Relaxed structures: amorphous Ge50P15S35

A learned potential made each cell by melting and quenching, and DFT then relaxed it at 0 K.

A cell of the glass, with its volume free (Ge48P14S34), relaxed in r2SCAN+rVV10:
96
Lattice="13.047 0 0 0 13.047 0 0 0 13.047" pbc="T T T"
Ge 11.465 0.298 0.429
Ge 1.05 10.601 0.605
Ge 5.27 0.434 0.655
Ge 2.483 4.629 0.72
S 11.351 5.91 0.699
S 0.39 8.504 0.665
S 2.843 1.173 0.894
Ge 10.603 3.837 0.941
S 5.326 8.659 1.013
S 5.928 2.633 1.199
S 9.322 0.121 1.298
S 12.071 2.289 1.508
S 3.115 10.83 1.581
Ge 6.421 6.874 1.694
Ge 3.91 3.04 1.985
Ge 3.31 7.629 1.955
Ge 9.524 11.052 1.966
P 12.981 12.01 2.146
S 1.209 5.609 2.272
S 8.957 3.913 2.434
Ge 2.168 12.696 2.423
S 7.232 10.802 2.486
S 4.74 5.835 2.788
S 8.191 7.339 2.92
Ge 6.101 12.737 3.002
S 7.659 1.044 3.996
Ge 10.095 4.231 4.325
Ge 7.857 9.268 4.338
Ge 12.986 10.905 4.259
Ge 2.958 2.934 4.36
S 0.317 8.722 4.352
Ge 1.09 4.75 4.458
Ge 6.856 4.937 4.481
S 11.001 6.284 4.541
Ge 2.693 8.601 4.516
S 11.795 2.794 4.573
Ge 2.752 0.373 4.663
S 10.774 11.21 4.725
P 4.85 12.47 5.066
S 5.71 8.789 5.213
Ge 6.082 1.366 5.513
P 4.96 3.452 5.587
S 2.608 6.546 5.778
P 1.135 12.136 5.907
S 8.626 4.005 5.991
Ge 6.609 6.924 6.051
Ge 2.598 10.283 6.499
Ge 11.695 5.926 6.658
Ge 12.007 3.43 6.773
S 1.132 2.714 6.875
S 8.487 8.1 6.874
Ge 11.218 11.878 6.889
Ge 0.902 6.975 7.237
Ge 10.921 1.409 7.605
Ge 6.892 1.039 7.743
Ge 4.516 3.92 7.916
Ge 9.746 6.71 8.104
Ge 5.688 6.157 8.187
P 1.307 9.085 8.171
P 6.843 11.782 8.223
Ge 12.166 9.944 8.292
Ge 2.109 3.718 8.633
Ge 3.811 10.98 8.628
P 8.827 2.016 8.66
Ge 9.12 11.44 8.706
S 2.501 12.842 8.77
P 5.149 1.91 9.014
S 1.199 5.699 9.124
S 4.468 7.774 9.065
Ge 7.792 5.907 9.459
S 11.011 8.141 9.548
Ge 12.291 1.051 9.725
P 8.939 0.433 10.185
Ge 7.945 3.62 10.238
Ge 12.56 11.606 10.19
P 5.841 12.075 10.192
S 11.297 4.664 10.365
Ge 1.409 2.193 10.529
Ge 2.632 9.442 10.46
Ge 9.593 9.724 10.571
P 6.038 2.465 10.924
Ge 3.075 0.274 11
Ge 5.109 8.612 11.32
S 6.611 10.526 11.312
P 10.607 1.242 11.355
P 7.042 0.534 11.453
Ge 7.214 7.208 11.491
P 1.474 11.427 11.497
Ge 9.906 3.445 11.662
Ge 1.247 7.576 11.782
S 11.067 10.92 11.791
Ge 12.642 5.594 11.923
S 0.888 3.659 12.318
S 8.949 8.426 12.284
S 3.147 6.367 12.475
S 7.052 5.573 13.006

A cell of the glass, with its volume free (Ge51P16S35), relaxed in r2SCAN+rVV10:
102
Lattice="13.3539 0 0 0 13.3539 0 0 0 13.3539" pbc="T T T"
P 3.243 0.046 0.214
P 11.432 9.267 0.321
Ge 9.338 7.887 0.472
S 4.426 9.199 0.476
S 11.073 11.274 0.955
S 5.068 12.779 1.064
S 7.614 3.977 1.333
S 7.761 10.764 1.308
Ge 10.753 1.626 1.479
S 11.248 3.793 1.631
S 1.099 8.853 1.617
Ge 7.203 1.799 1.89
S 1.207 2.295 1.948
Ge 12.98 0.644 1.995
Ge 5.967 9.552 2.118
P 12.444 8.737 2.169
P 12.026 6.606 2.399
S 6.558 7.398 2.411
Ge 9.381 4.544 2.603
P 9.835 6.883 2.687
Ge 5.092 0.955 2.979
Ge 9.369 10.503 3.113
P 9.121 1.3 3.194
S 2.946 11.497 3.268
S 2.751 4.919 3.442
Ge 1.519 9.74 3.689
P 8.633 12.707 4.039
Ge 1.33 3.267 4.056
Ge 12.998 12.884 4.192
Ge 12.279 10.273 4.346
Ge 7.789 7.339 4.378
S 3.152 8.358 4.429
Ge 5.571 10.691 4.355
P 6.468 12.914 4.44
Ge 12.791 6.296 4.644
Ge 8.955 3.164 4.716
S 6.655 3.311 4.66
Ge 1.941 6.51 4.817
S 7.847 9.703 4.815
S 12.735 4.041 4.927
Ge 2.027 12.63 4.971
S 3.641 0.655 5.818
Ge 12.001 8.216 5.999
Ge 2.174 2.343 6.246
Ge 9.834 12.28 6.167
Ge 12.072 0.249 6.399
Ge 6.126 3.126 6.825
S 12.663 11.346 6.945
Ge 5.606 10.317 6.995
Ge 2.957 6.324 7.076
S 10.049 7.893 7.121
Ge 1.566 11.355 7.11
Ge 9.382 2.767 7.244
Ge 3.837 3.989 7.234
Ge 8.461 0.468 7.578
S 7.82 4.247 7.838
Ge 0.32 1.751 7.879
S 11.284 3.633 7.942
Ge 3.831 8.669 7.889
Ge 0.074 8.076 8.056
Ge 9.789 10.037 8.11
P 6.382 1.229 8.191
S 1.04 5.995 8.342
Ge 5.164 12.575 8.289
S 5.927 6.384 8.516
P 1.802 9.6 8.638
P 1.633 13.182 8.661
P 7.38 9.685 8.89
S 3.682 3.636 9.479
P 7.041 11.751 9.708
S 8.813 12.849 9.686
S 0.109 12.512 9.933
Ge 3.571 0.131 10.043
Ge 7.756 6.414 10.005
Ge 11.903 7.87 9.983
S 10.902 9.855 10.225
Ge 11.263 3.731 10.311
Ge 4.919 5.34 10.255
Ge 4.696 8.643 10.268
Ge 12.654 1.525 10.441
Ge 10.265 6.048 10.433
P 7.095 8.58 10.739
Ge 1.302 5.713 10.842
S 9.316 2.766 11.053
S 3.526 6.815 11.277
S 6.684 5.137 11.552
S 0.083 7.493 11.626
Ge 0.774 10.86 11.59
S 6.228 1.815 11.728
S 11.342 13.283 11.79
P 6.732 11.578 11.853
P 2.946 12.018 11.852
Ge 4.012 1.698 12.039
S 0.968 1.791 11.991
Ge 4.649 10.446 11.988
Ge 8.55 9.939 12.403
Ge 9.605 1.146 12.603
S 9.934 6.02 12.654
S 3.633 3.699 12.917
Ge 7.175 0.36 13.135
Ge 1.283 3.846 13.072
Ge 12.879 12.431 13.35

A cell of the glass, with its volume free (Ge48P14S34), relaxed in r2SCAN+rVV10:
96
Lattice="12.945 0 0 0 12.945 0 0 0 12.945" pbc="T T T"
Ge 10.798 7.909 0.086
Ge 5.687 11.746 0.231
S 11.446 1.489 0.597
S 1.351 11.919 0.589
S 7.906 2 0.755
Ge 0.817 2.961 0.858
S 0.006 6.818 0.955
P 2.711 4.474 1.202
Ge 3.165 0.389 1.445
S 7.039 5.95 1.399
S 4.511 3.502 1.632
Ge 2.856 8.645 1.565
Ge 8.328 9.481 1.605
S 10.094 4.517 1.751
Ge 12.286 4.762 1.794
P 4.723 10.136 1.862
Ge 12.607 12.924 1.853
Ge 9.214 11.81 2.044
Ge 0.759 9.936 2.155
Ge 9.879 2.183 2.268
S 10.003 8.159 2.255
Ge 3.161 6.404 2.606
S 1.282 1.523 2.702
Ge 5.447 5.332 2.797
P 6.339 8.946 2.88
P 3.887 11.732 3.12
Ge 11.409 11.013 3.211
S 7.848 12.371 3.789
P 2.045 10.892 3.94
S 12.819 4.84 3.998
Ge 4.268 1.828 4.165
S 0.222 8.149 4.271
S 6.687 2.22 4.503
Ge 1.589 6.331 4.537
Ge 11.961 2.416 4.648
Ge 6.975 10.472 4.579
Ge 3.234 9.136 5.006
Ge 6.075 4.446 5.067
S 11.872 12.614 5.078
S 8.33 7.131 5.188
S 3.948 3.72 5.565
Ge 1.325 12.663 5.566
S 9.915 2.807 5.653
S 10.578 9.658 5.813
Ge 4.881 10.922 5.777
Ge 11.699 7.458 5.967
Ge 8.358 9.11 6.128
S 4.374 0.263 6.158
S 0.764 2.484 6.302
Ge 6.312 1.433 6.697
Ge 2.037 5.696 7.029
Ge 7.475 5.674 6.979
S 4.15 6.876 7.042
Ge 2.008 9.287 7.148
Ge 11.299 11.511 7.205
Ge 9.67 4.276 7.321
S 7.916 12.816 7.266
S 0.853 11.265 7.559
S 0.617 7.64 7.774
S 11.766 4.983 7.931
Ge 12.636 2.925 8.178
Ge 6.455 3.482 8.244
Ge 5.349 10.598 8.181
Ge 7.437 9.305 8.479
P 11.056 1.253 8.613
Ge 3.214 2.005 8.962
P 3.518 9.338 9.023
P 4.275 7.205 9.134
P 6.491 7.243 9.099
P 9.767 2.876 9.332
P 5.142 12.605 9.321
S 4.562 3.83 9.38
Ge 7.462 0.046 9.495
S 11.168 9.209 9.551
S 1.2 3.365 9.825
P 7.752 2.334 9.951
S 9.445 6.143 10.209
Ge 9.136 9.873 10.273
P 9.255 12.176 10.739
Ge 11.532 0.291 10.828
Ge 12.401 10.74 10.775
Ge 2.203 10.261 10.852
Ge 7.475 6.71 11.166
Ge 10.435 4.292 11.303
Ge 3.983 12.069 11.307
S 3.309 1.359 11.386
Ge 0.967 1.672 11.504
Ge 1.06 6.642 11.693
S 6.187 9.828 11.767
Ge 8.07 3.595 12.036
S 2.73 5.032 12.138
S 2.823 8.381 12.178
P 8.019 8.872 12.158
Ge 6.029 5.088 12.376
S 11.58 10.189 12.854
Ge 8.043 12.725 12.915

A cell of the glass, with its volume free (Ge52P16S36), relaxed in r2SCAN+rVV10:
104
Lattice="13.3707 0 0 0 13.3707 0 0 0 13.3707" pbc="T T T"
Ge 0.731 1.078 0.079
P 12.529 3.923 0.183
Ge 8.407 5.017 0.16
S 11.064 13.235 0.285
Ge 5.62 1.22 0.425
S 9.49 6.989 0.595
Ge 12.428 9.93 0.596
Ge 2.064 12.473 0.588
S 5.414 6.816 0.714
Ge 13.091 6.034 0.919
Ge 2.62 9.104 0.951
P 2.13 5.802 1.072
Ge 4.85 10.288 1.286
Ge 2.785 3.554 1.445
Ge 7.896 0.869 1.56
Ge 4.32 12.735 1.642
P 1.023 10.676 1.658
P 5.106 3.202 1.844
Ge 12.768 2.154 1.972
Ge 6.549 5.304 1.995
Ge 8.808 8.65 2.177
S 9.978 3.992 2.361
P 11.237 9.105 2.532
S 8.36 12.251 2.462
P 11.932 7.042 2.737
S 1.669 2.375 2.92
Ge 2.315 8.069 3.147
S 5.838 9.594 3.164
Ge 8.803 2.325 3.404
S 3.932 6.585 3.669
Ge 10.204 5.734 3.796
Ge 12.816 11.83 3.845
Ge 10.116 12.353 3.957
P 4.001 12.955 4.029
S 8.649 7.223 4.068
Ge 5.416 2.782 4.183
Ge 12.659 3.759 4.432
Ge 0.128 7.555 4.361
S 2.435 9.952 4.434
Ge 4.524 10.749 4.534
P 5.933 0.515 4.558
S 10.143 1.17 4.748
S 7.452 3.573 4.745
S 8.942 10.788 5.23
P 0.753 5.529 5.422
Ge 12.889 9.719 5.4
S 0.393 13.283 5.491
Ge 3.037 6.036 5.604
S 10.954 4.868 5.665
S 6.288 8.031 6.04
Ge 4.258 3.959 6.064
Ge 10.654 10.172 6.534
Ge 0.39 2.91 6.582
Ge 4.716 9.501 6.613
P 5.885 0.541 6.776
P 2.742 2.47 6.977
Ge 2.728 8.094 7.007
Ge 3.473 0.115 7.275
S 0.691 8.984 7.299
S 0.434 5.105 7.457
Ge 12.919 13.064 7.525
Ge 8.15 1.359 7.552
S 10.893 12.157 7.718
Ge 7.197 11.977 7.849
Ge 5.842 4.597 7.907
S 9.004 6.706 7.932
Ge 6.764 6.977 7.961
S 12.721 1.811 8.279
S 7.903 3.626 8.34
Ge 9.791 8.765 8.367
S 5.213 10.653 8.531
S 0.964 11.777 8.777
S 3.107 7.121 8.988
Ge 2.694 2.935 9.365
S 7.223 0.287 9.544
S 11.755 8.559 9.454
Ge 6.348 8.842 9.51
S 3.641 0.699 9.669
S 4.732 4.006 9.736
P 8.378 9.896 9.861
Ge 2.836 9.153 10.134
Ge 1.773 13.002 10.432
Ge 7.551 3.296 10.637
S 11.229 5.372 10.721
Ge 9.847 2.014 11.035
S 0.085 0.809 11.289
S 7.537 5.535 11.253
Ge 11 7.529 11.289
P 4.949 8.447 11.302
Ge 8.436 12.176 11.368
Ge 0.743 3.972 11.512
Ge 5.069 6.043 11.935
S 2.677 11.625 11.934
S 6.264 11.733 11.942
Ge 8.754 8.64 11.957
Ge 11.437 11.399 12.113
Ge 1.797 8.058 12.165
P 2.348 5.771 12.307
Ge 10.431 4.022 12.383
S 2.453 2.562 12.755
P 12.883 7.901 12.815
Ge 6.35 9.623 12.817
P 9.258 0.641 12.927
S 9.444 10.505 13.064

A cell of the glass, with its volume free (Ge48P14S34), relaxed in r2SCAN+rVV10:
96
Lattice="12.987 0 0 0 12.987 0 0 0 12.987" pbc="T T T"
S 9.186 11.043 0.057
P 1.284 12.552 0.054
Ge 3.049 7.853 0.281
P 12.666 11.1 0.308
Ge 0.268 1.663 0.413
Ge 7.153 11.894 0.504
Ge 9.598 7.514 0.644
P 6.767 4.283 0.674
Ge 10.807 12.44 0.822
S 8.69 3.516 0.965
S 3.916 5.915 1.041
Ge 6.03 9.728 1.056
S 4.106 1.242 1.238
Ge 1.954 4.755 1.41
S 7.182 7.794 1.432
S 0.33 6.481 1.558
Ge 1.494 8.477 2.105
Ge 9.552 5.249 2.156
Ge 2.584 12.654 2.208
S 11.108 8.76 2.445
Ge 7.306 0.261 2.607
P 1.069 1.585 2.745
Ge 12.884 10.412 2.682
P 11.424 3.844 2.76
Ge 5.341 3.912 2.761
Ge 9.774 0.18 2.954
S 5.01 9.932 3.04
Ge 2.663 3.321 3.363
S 2.507 7.51 3.921
Ge 6.545 11.318 3.94
P 10.747 2.11 4.027
Ge 6.24 1.96 4.089
S 5.838 5.674 4.223
Ge 8.075 5.691 4.203
P 12.649 1.023 4.366
Ge 11.217 7.54 4.364
S 10.246 11.433 4.501
Ge 12.042 5.137 4.659
Ge 3.982 0.827 4.754
Ge 8.37 10.169 5.142
Ge 1.383 4.348 5.237
Ge 8.976 7.736 5.312
S 2.054 10.842 5.423
Ge 1.519 8.609 5.574
S 5.407 12.169 5.709
S 12.324 8.876 5.77
Ge 8.722 4.174 6.026
Ge 7.904 1.877 6.078
P 0.359 2.254 6.131
Ge 4.272 10.089 6.16
P 10.924 4.605 6.661
S 5.999 7.962 6.834
Ge 10.974 11.545 6.897
Ge 10.032 0.894 7.112
S 3.554 1.391 7.134
Ge 2.738 5.468 7.104
Ge 0.563 11.605 7.135
S 7.853 11 7.197
P 1.604 0.83 7.445
P 11.649 2.674 7.461
Ge 5.271 5.893 7.549
S 2.166 7.676 7.492
Ge 9.106 7.336 7.761
Ge 7.656 5.283 7.936
S 6.763 1.988 8.062
S 4.113 10.567 8.457
S 11.188 7.061 8.585
Ge 8.543 9.489 8.728
S 1.92 4.359 8.862
Ge 5.341 8.78 8.861
Ge 8.661 1.481 9.228
Ge 1.029 10.496 9.406
P 0.964 1.138 9.615
S 4.714 6.753 9.638
Ge 11.826 9.009 9.569
S 12.518 12.582 9.636
S 9.884 3.333 9.823
S 10.125 10.501 9.868
Ge 8.091 4.587 10.223
S 6.944 9.401 10.269
S 4.635 2.612 10.764
Ge 3.132 4.799 10.801
Ge 2.398 12.446 10.845
S 1.915 7.356 11.348
S 8.723 6.36 11.442
P 6.317 12.636 11.449
P 7.916 1.144 11.519
Ge 6.662 3.117 11.587
S 12.296 4.702 11.71
S 11.571 8.348 11.857
Ge 4.254 0.714 12.003
Ge 1.279 3.641 12.242
Ge 12.951 6.714 12.247
Ge 6.55 6.505 12.445
S 4.454 9.395 12.457
S 11.11 1.453 12.792

A cell of the glass, with its volume free (Ge52P16S36), relaxed in r2SCAN+rVV10:
104
Lattice="13.3843 0 0 0 13.3843 0 0 0 13.3843" pbc="T T T"
Ge 8.74 9.007 0.077
P 1.678 13.341 0.052
P 0.913 7.535 0.418
Ge 10.713 5.325 0.583
Ge 5.044 9.258 0.556
S 5.671 13.199 0.628
P 12.275 1.542 0.804
Ge 2.344 5.694 0.802
P 1.08 1.767 1.133
Ge 3.603 12.436 1.081
Ge 5.126 5.693 1.276
Ge 12.143 7.204 1.324
Ge 11.017 9.431 1.279
S 7.07 9.857 1.356
Ge 1.822 9.559 1.726
Ge 6.729 2.618 2.024
S 4.635 3.522 2.109
S 3.863 8.416 2.214
S 7.325 6.309 2.35
P 10.229 4.193 2.628
Ge 6.305 0.341 2.694
Ge 11.211 1.957 2.846
S 9.443 0.641 2.927
Ge 7.908 4.34 3.136
Ge 1.635 5.497 3.222
S 13.159 12.178 3.449
P 12.82 6.598 3.493
Ge 11.571 10.603 3.525
Ge 3.534 11.876 3.548
S 9.167 8.544 3.769
S 4.339 0.644 3.921
S 1.418 3.449 4.057
S 5.36 10.622 4.107
Ge 7.195 11.931 4.163
S 1.543 9.129 4.293
Ge 10.992 5.429 4.464
S 3.283 6.12 4.627
Ge 3.683 3.796 4.666
Ge 12.761 8.621 4.662
Ge 9.323 10.589 4.71
Ge 1.423 11.432 5.048
Ge 12.364 1.826 5.104
S 7.094 4.165 5.192
Ge 8.871 1.547 5.449
Ge 9.174 6.95 5.46
Ge 6.611 6.491 5.652
S 10.777 0.169 5.928
S 11.451 3.827 5.97
S 7.295 13.155 6.124
Ge 5.245 1.16 6.235
Ge 1.213 1.466 6.471
S 5.924 9.386 6.958
Ge 12.727 7.889 7.073
S 3.912 12.835 7.124
S 10.212 8.111 7.214
Ge 9.096 4.662 7.342
Ge 9.238 10.226 7.289
Ge 3.597 9.319 7.621
S 0.448 9.718 7.731
S 0.633 3.395 7.805
S 6.908 5.567 7.823
P 0.302 13.055 7.753
S 8.557 2.432 8.058
Ge 11.442 13.342 8.126
Ge 1.981 5.833 8.429
P 7.265 9.54 8.521
P 10.771 11.207 8.912
S 3.866 7.243 9.04
Ge 4.755 12.232 9.07
Ge 5.246 2.621 9.248
P 7.024 11.642 9.35
Ge 10.467 5.309 9.391
Ge 12.093 7.163 9.406
Ge 10.072 1.54 9.523
P 13.355 2.404 9.501
S 3.449 10.558 9.637
P 3.108 3.928 9.777
Ge 6.79 6.916 9.752
Ge 12.818 9.97 9.828
Ge 0.705 12.305 10.007
S 0.604 6.253 10.44
Ge 11.417 3.361 10.524
S 4.598 0.588 10.651
P 6.054 4.596 10.725
S 9.066 6.65 10.698
S 8.797 0.386 10.939
P 1.621 2.788 10.928
Ge 9.98 11.799 11.086
Ge 2.276 0.468 11.201
S 12.637 0.199 11.342
P 8.488 9.939 11.276
Ge 3.574 7.156 11.36
S 6.725 11.112 11.404
Ge 1.307 8.337 11.542
P 4.042 4.792 11.558
S 5.564 7.86 12.255
Ge 12.02 3.517 12.901
Ge 6.784 4.733 12.945
S 12.414 10.203 13.047
S 3.581 10.688 12.986
Ge 11.454 12.36 13.024
Ge 1.09 3.723 13.108
Ge 8.636 6.43 13.07
S 7.603 2.671 13.346
